Relaxed structures from a DFT study of Ta(HBr)(NH2) adsorbed on N-terminated ε-TaN(10-11)

They can include metastable forms and reference structures, such as a clean host or a free molecule. Learned potentials proposed many of the starting structures, and made any amorphous part.

A slab (BrH3N49Ta49), relaxed in rev-vdW-DF2 with the first 56 atoms held:
102
Lattice="10.7408 0 0 0 10.4199 0 0 0 27.5" pbc="T T F"
N 3.712 1.023 6
N 9.083 3.628 6
N 3.712 6.233 6
N 9.083 8.838 6
Ta 5.541 0 6.553
Ta 0.17 2.605 6.553
Ta 5.541 5.21 6.553
Ta 0.17 7.815 6.553
Ta 2.224 0 6.961
N 7.594 0.559 6.961
Ta 7.594 2.605 6.961
N 2.224 3.164 6.961
Ta 2.224 5.21 6.961
N 7.594 5.769 6.961
Ta 7.594 7.815 6.961
N 2.224 8.374 6.961
Ta 9.648 0 7.369
Ta 4.277 2.605 7.369
Ta 9.648 5.21 7.369
Ta 4.277 7.815 7.369
N 0.735 1.023 7.922
N 6.106 3.628 7.922
N 0.735 6.233 7.922
N 6.106 8.838 7.922
N 5.292 1.023 8.447
N 10.662 3.628 8.447
N 5.292 6.233 8.447
N 10.662 8.838 8.447
Ta 7.12 0 9
Ta 1.75 2.605 9
Ta 7.12 5.21 9
Ta 1.75 7.815 9
Ta 3.803 0 9.408
N 9.174 0.559 9.408
Ta 9.174 2.605 9.408
N 3.803 3.164 9.408
Ta 3.803 5.21 9.408
N 9.174 5.769 9.408
Ta 9.174 7.815 9.408
N 3.803 8.374 9.408
Ta 0.486 0 9.816
Ta 5.857 2.605 9.816
Ta 0.486 5.21 9.816
Ta 5.857 7.815 9.816
N 2.315 1.023 10.369
N 7.685 3.628 10.369
N 2.315 6.233 10.369
N 7.685 8.838 10.369
N 6.872 1.023 10.894
N 1.501 3.628 10.894
N 6.872 6.233 10.894
N 1.501 8.838 10.894
Ta 8.7 0 11.447
Ta 3.33 2.605 11.447
Ta 8.7 5.21 11.447
Ta 3.33 7.815 11.447
N 5.392 3.179 11.836
N 0.014 0.548 11.854
Ta 0.016 2.592 11.853
Ta 5.386 5.213 11.857
N 0.008 5.752 11.864
Ta 0.026 7.789 11.85
N 5.384 8.375 11.854
Ta 5.395 10.416 11.864
Ta 7.448 2.596 12.251
Ta 2.058 5.213 12.268
Ta 7.439 7.809 12.272
Ta 2.069 10.414 12.273
N 3.895 1.032 12.788
N 9.268 3.624 12.789
N 3.895 6.238 12.806
N 9.283 8.819 12.789
N 8.444 0.971 13.333
N 3.026 3.622 13.331
N 8.392 6.192 13.344
N 3.057 8.831 13.356
Ta 4.908 2.669 13.874
Ta 10.334 5.186 13.947
Ta 4.978 7.848 13.938
Ta 10.369 10.392 13.924
N 6.979 3.176 14.218
N 1.653 0.571 14.339
Ta 1.493 2.583 14.282
N 1.619 5.79 14.324
Ta 1.507 7.801 14.267
N 7.021 8.399 14.333
Ta 6.905 10.41 14.289
Ta 6.902 5.252 14.426
Ta 3.772 0.092 14.594
Ta 9.076 2.544 14.648
Ta 3.713 5.258 14.604
Ta 9.097 7.825 14.595
N 0.002 3.541 15.165
N 5.321 6.262 15.186
N 0.014 8.77 15.163
N 5.426 1.093 15.318
Ta 6.649 2.589 16.094
N 6.911 4.562 16.74
H 7.808 4.867 17.129
H 6.165 5.159 17.11
Br 7.799 0.954 17.902
H 7.196 1.007 19.289

A slab (BrH3N49Ta49), relaxed in rev-vdW-DF2 with the first 56 atoms held:
102
Lattice="10.7408 0 0 0 10.4199 0 0 0 27.5" pbc="T T F"
N 3.712 1.023 6
N 9.083 3.628 6
N 3.712 6.233 6
N 9.083 8.838 6
Ta 5.541 0 6.553
Ta 0.17 2.605 6.553
Ta 5.541 5.21 6.553
Ta 0.17 7.815 6.553
Ta 2.224 0 6.961
N 7.594 0.559 6.961
Ta 7.594 2.605 6.961
N 2.224 3.164 6.961
Ta 2.224 5.21 6.961
N 7.594 5.769 6.961
Ta 7.594 7.815 6.961
N 2.224 8.374 6.961
Ta 9.648 0 7.369
Ta 4.277 2.605 7.369
Ta 9.648 5.21 7.369
Ta 4.277 7.815 7.369
N 0.735 1.023 7.922
N 6.106 3.628 7.922
N 0.735 6.233 7.922
N 6.106 8.838 7.922
N 5.292 1.023 8.447
N 10.662 3.628 8.447
N 5.292 6.233 8.447
N 10.662 8.838 8.447
Ta 7.12 0 9
Ta 1.75 2.605 9
Ta 7.12 5.21 9
Ta 1.75 7.815 9
Ta 3.803 0 9.408
N 9.174 0.559 9.408
Ta 9.174 2.605 9.408
N 3.803 3.164 9.408
Ta 3.803 5.21 9.408
N 9.174 5.769 9.408
Ta 9.174 7.815 9.408
N 3.803 8.374 9.408
Ta 0.486 0 9.816
Ta 5.857 2.605 9.816
Ta 0.486 5.21 9.816
Ta 5.857 7.815 9.816
N 2.315 1.023 10.369
N 7.685 3.628 10.369
N 2.315 6.233 10.369
N 7.685 8.838 10.369
N 6.872 1.023 10.894
N 1.501 3.628 10.894
N 6.872 6.233 10.894
N 1.501 8.838 10.894
Ta 8.7 0 11.447
Ta 3.33 2.605 11.447
Ta 8.7 5.21 11.447
Ta 3.33 7.815 11.447
N 0.008 0.547 11.847
Ta 0.015 2.59 11.849
N 5.392 3.168 11.843
Ta 0.025 7.791 11.85
Ta 5.389 5.202 11.857
N 0.01 5.752 11.859
N 5.384 8.376 11.86
Ta 5.394 10.415 11.861
Ta 7.446 2.595 12.283
Ta 2.064 5.216 12.264
Ta 7.441 7.816 12.269
Ta 2.06 10.412 12.261
N 3.887 1.023 12.785
N 9.269 3.618 12.806
N 3.901 6.235 12.807
N 9.284 8.825 12.789
N 8.428 0.982 13.345
N 3.029 3.62 13.331
N 8.41 6.21 13.331
N 3.048 8.824 13.341
Ta 4.898 2.648 13.889
Ta 10.356 5.196 13.937
Ta 4.977 7.848 13.943
Ta 10.354 10.404 13.919
N 1.624 0.55 14.338
Ta 1.495 2.575 14.254
N 6.981 3.209 14.33
Ta 6.857 5.247 14.287
N 1.631 5.795 14.321
Ta 1.5 7.807 14.27
N 7.025 8.395 14.344
Ta 6.918 10.415 14.325
Ta 3.701 0.055 14.582
Ta 3.722 5.25 14.606
Ta 9.093 7.836 14.597
Ta 9.081 2.558 14.685
N 0.052 3.567 15.134
N 5.37 6.223 15.166
N 0.008 8.777 15.164
N 5.331 1.043 15.282
Ta 6.565 2.307 16.172
N 8.5 2.899 16.821
H 8.765 3.882 16.969
H 9.055 2.322 17.458
Br 6.298 0.81 18.421
H 5.554 1.487 19.537

A slab (BrH3N49Ta49), relaxed in rev-vdW-DF2 with the first 56 atoms held:
102
Lattice="10.7408 0 0 0 10.4199 0 0 0 27.5" pbc="T T F"
N 3.712 1.023 6
N 9.083 3.628 6
N 3.712 6.233 6
N 9.083 8.838 6
Ta 5.541 0 6.553
Ta 0.17 2.605 6.553
Ta 5.541 5.21 6.553
Ta 0.17 7.815 6.553
Ta 2.224 0 6.961
N 7.594 0.559 6.961
Ta 7.594 2.605 6.961
N 2.224 3.164 6.961
Ta 2.224 5.21 6.961
N 7.594 5.769 6.961
Ta 7.594 7.815 6.961
N 2.224 8.374 6.961
Ta 9.648 0 7.369
Ta 4.277 2.605 7.369
Ta 9.648 5.21 7.369
Ta 4.277 7.815 7.369
N 0.735 1.023 7.922
N 6.106 3.628 7.922
N 0.735 6.233 7.922
N 6.106 8.838 7.922
N 5.292 1.023 8.447
N 10.662 3.628 8.447
N 5.292 6.233 8.447
N 10.662 8.838 8.447
Ta 7.12 0 9
Ta 1.75 2.605 9
Ta 7.12 5.21 9
Ta 1.75 7.815 9
Ta 3.803 0 9.408
N 9.174 0.559 9.408
Ta 9.174 2.605 9.408
N 3.803 3.164 9.408
Ta 3.803 5.21 9.408
N 9.174 5.769 9.408
Ta 9.174 7.815 9.408
N 3.803 8.374 9.408
Ta 0.486 0 9.816
Ta 5.857 2.605 9.816
Ta 0.486 5.21 9.816
Ta 5.857 7.815 9.816
N 2.315 1.023 10.369
N 7.685 3.628 10.369
N 2.315 6.233 10.369
N 7.685 8.838 10.369
N 6.872 1.023 10.894
N 1.501 3.628 10.894
N 6.872 6.233 10.894
N 1.501 8.838 10.894
Ta 8.7 0 11.447
Ta 3.33 2.605 11.447
Ta 8.7 5.21 11.447
Ta 3.33 7.815 11.447
N 0.008 5.757 11.85
Ta 0.014 7.8 11.85
N 5.392 8.379 11.835
N 0.011 0.541 11.86
Ta 0.027 2.58 11.85
N 5.386 3.167 11.859
Ta 5.392 5.207 11.866
Ta 5.388 10.414 11.858
Ta 2.065 0.008 12.267
Ta 7.443 2.605 12.271
Ta 2.059 5.201 12.265
Ta 7.449 7.799 12.271
N 3.901 1.027 12.806
N 9.286 3.613 12.79
N 3.878 6.231 12.783
N 9.271 8.829 12.801
N 8.404 0.993 13.342
N 3.054 3.62 13.349
N 8.43 6.185 13.345
N 3.027 8.828 13.338
Ta 4.978 2.64 13.942
Ta 10.353 5.194 13.923
Ta 4.888 7.847 13.86
Ta 10.356 10.4 13.939
Ta 6.86 0.016 14.306
N 1.633 0.585 14.322
Ta 1.506 2.597 14.271
N 7.025 3.198 14.336
Ta 6.902 5.209 14.309
N 1.626 5.763 14.345
Ta 1.491 7.786 14.261
N 6.984 8.383 14.282
Ta 3.73 0.044 14.609
Ta 9.098 2.626 14.597
Ta 3.709 5.28 14.594
Ta 9.072 7.758 14.692
N 0.046 8.779 15.139
N 5.376 1.022 15.162
N 0.01 3.562 15.167
N 5.364 6.286 15.313
Ta 6.513 7.68 16.127
N 8.533 7.895 16.845
H 8.976 7.113 17.334
H 8.879 8.771 17.252
Br 5.25 8.352 18.41
H 5.928 7.928 19.684

A slab (BrH3N49Ta49), relaxed in rev-vdW-DF2 with the first 56 atoms held:
102
Lattice="10.7408 0 0 0 10.4199 0 0 0 27.5" pbc="T T F"
N 3.712 1.023 6
N 9.083 3.628 6
N 3.712 6.233 6
N 9.083 8.838 6
Ta 5.541 0 6.553
Ta 0.17 2.605 6.553
Ta 5.541 5.21 6.553
Ta 0.17 7.815 6.553
Ta 2.224 0 6.961
N 7.594 0.559 6.961
Ta 7.594 2.605 6.961
N 2.224 3.164 6.961
Ta 2.224 5.21 6.961
N 7.594 5.769 6.961
Ta 7.594 7.815 6.961
N 2.224 8.374 6.961
Ta 9.648 0 7.369
Ta 4.277 2.605 7.369
Ta 9.648 5.21 7.369
Ta 4.277 7.815 7.369
N 0.735 1.023 7.922
N 6.106 3.628 7.922
N 0.735 6.233 7.922
N 6.106 8.838 7.922
N 5.292 1.023 8.447
N 10.662 3.628 8.447
N 5.292 6.233 8.447
N 10.662 8.838 8.447
Ta 7.12 0 9
Ta 1.75 2.605 9
Ta 7.12 5.21 9
Ta 1.75 7.815 9
Ta 3.803 0 9.408
N 9.174 0.559 9.408
Ta 9.174 2.605 9.408
N 3.803 3.164 9.408
Ta 3.803 5.21 9.408
N 9.174 5.769 9.408
Ta 9.174 7.815 9.408
N 3.803 8.374 9.408
Ta 0.486 0 9.816
Ta 5.857 2.605 9.816
Ta 0.486 5.21 9.816
Ta 5.857 7.815 9.816
N 2.315 1.023 10.369
N 7.685 3.628 10.369
N 2.315 6.233 10.369
N 7.685 8.838 10.369
N 6.872 1.023 10.894
N 1.501 3.628 10.894
N 6.872 6.233 10.894
N 1.501 8.838 10.894
Ta 8.7 0 11.447
Ta 3.33 2.605 11.447
Ta 8.7 5.21 11.447
Ta 3.33 7.815 11.447
N 5.383 3.16 11.849
N 0.018 5.774 11.841
Ta 5.398 10.393 11.849
N 0.014 0.556 11.859
Ta 0.025 2.598 11.86
Ta 5.382 5.203 11.856
Ta 0.018 7.809 11.853
N 5.38 8.354 11.861
Ta 2.073 -0.001 12.264
Ta 7.437 2.601 12.266
Ta 2.07 5.203 12.271
Ta 7.431 7.815 12.272
N 3.919 1.01 12.784
N 9.268 3.632 12.791
N 3.885 6.233 12.8
N 9.267 8.837 12.809
N 8.421 1.009 13.344
N 3.071 3.587 13.342
N 8.396 6.218 13.344
N 3.041 8.815 13.33
Ta 10.35 0.033 13.937
Ta 5.003 2.584 13.92
Ta 10.283 5.265 13.895
Ta 4.969 7.79 13.941
N 1.66 0.581 14.33
Ta 1.537 2.593 14.284
N 7.011 3.176 14.332
Ta 6.841 5.19 14.28
N 1.589 5.797 14.277
Ta 1.493 7.846 14.269
N 6.995 8.389 14.325
Ta 6.88 10.4 14.27
Ta 3.736 0.025 14.588
Ta 9.116 2.661 14.582
Ta 9.097 7.849 14.608
Ta 3.664 5.159 14.686
N 5.389 0.961 15.158
N 5.356 6.152 15.168
N 10.739 8.832 15.156
N 0.015 3.654 15.291
Ta 1.252 4.924 16.241
Br 2.22 7.202 17.282
N 1.318 3.933 17.973
H 1.08 7.865 18.062
H 0.665 3.2 18.258
H 2.099 3.947 18.632

A slab (BrH3N49Ta49), relaxed in rev-vdW-DF2 with the first 56 atoms held:
102
Lattice="10.7408 0 0 0 10.4199 0 0 0 27.5" pbc="T T F"
N 3.712 1.023 6
N 9.083 3.628 6
N 3.712 6.233 6
N 9.083 8.838 6
Ta 5.541 0 6.553
Ta 0.17 2.605 6.553
Ta 5.541 5.21 6.553
Ta 0.17 7.815 6.553
Ta 2.224 0 6.961
N 7.594 0.559 6.961
Ta 7.594 2.605 6.961
N 2.224 3.164 6.961
Ta 2.224 5.21 6.961
N 7.594 5.769 6.961
Ta 7.594 7.815 6.961
N 2.224 8.374 6.961
Ta 9.648 0 7.369
Ta 4.277 2.605 7.369
Ta 9.648 5.21 7.369
Ta 4.277 7.815 7.369
N 0.735 1.023 7.922
N 6.106 3.628 7.922
N 0.735 6.233 7.922
N 6.106 8.838 7.922
N 5.292 1.023 8.447
N 10.662 3.628 8.447
N 5.292 6.233 8.447
N 10.662 8.838 8.447
Ta 7.12 0 9
Ta 1.75 2.605 9
Ta 7.12 5.21 9
Ta 1.75 7.815 9
Ta 3.803 0 9.408
N 9.174 0.559 9.408
Ta 9.174 2.605 9.408
N 3.803 3.164 9.408
Ta 3.803 5.21 9.408
N 9.174 5.769 9.408
Ta 9.174 7.815 9.408
N 3.803 8.374 9.408
Ta 0.486 0 9.816
Ta 5.857 2.605 9.816
Ta 0.486 5.21 9.816
Ta 5.857 7.815 9.816
N 2.315 1.023 10.369
N 7.685 3.628 10.369
N 2.315 6.233 10.369
N 7.685 8.838 10.369
N 6.872 1.023 10.894
N 1.501 3.628 10.894
N 6.872 6.233 10.894
N 1.501 8.838 10.894
Ta 8.7 0 11.447
Ta 3.33 2.605 11.447
Ta 8.7 5.21 11.447
Ta 3.33 7.815 11.447
Ta 0.015 2.599 11.843
N 5.39 3.177 11.801
N 0.006 0.558 11.851
Ta 5.382 5.212 11.859
N 0.016 5.763 11.86
Ta 0.019 7.802 11.852
N 5.385 8.373 11.871
Ta 5.392 10.414 11.869
Ta 2.063 10.406 12.248
Ta 7.454 2.588 12.262
Ta 2.084 5.224 12.279
Ta 7.435 7.821 12.27
N 3.894 1.02 12.8
N 9.296 3.625 12.799
N 3.898 6.242 12.819
N 9.266 8.833 12.79
N 3.049 3.607 13.305
N 8.413 6.213 13.343
N 8.379 0.966 13.363
N 3.047 8.808 13.369
Ta 5.002 2.647 13.832
Ta 10.321 0.021 13.912
Ta 4.991 7.813 13.947
Ta 10.377 5.204 13.95
Ta 6.77 0.068 14.34
N 1.589 0.545 14.258
N 7.033 3.173 14.301
Ta 6.875 5.19 14.258
N 1.64 5.809 14.329
Ta 1.477 7.815 14.266
N 6.995 8.474 14.319
Ta 1.631 2.558 14.421
Ta 3.612 0.104 14.626
Ta 9.141 2.63 14.607
Ta 9.086 7.854 14.594
Ta 3.71 5.104 14.703
N 5.404 6.164 15.143
N 0.04 3.562 15.188
N 10.724 8.798 15.159
N 5.273 1.162 15.407
Ta 3.898 2.479 16.292
N 3.495 4.533 16.841
H 2.555 4.726 17.209
H 4.179 5.043 17.417
Br 2.824 0.76 18.02
H 3.111 0.916 19.535
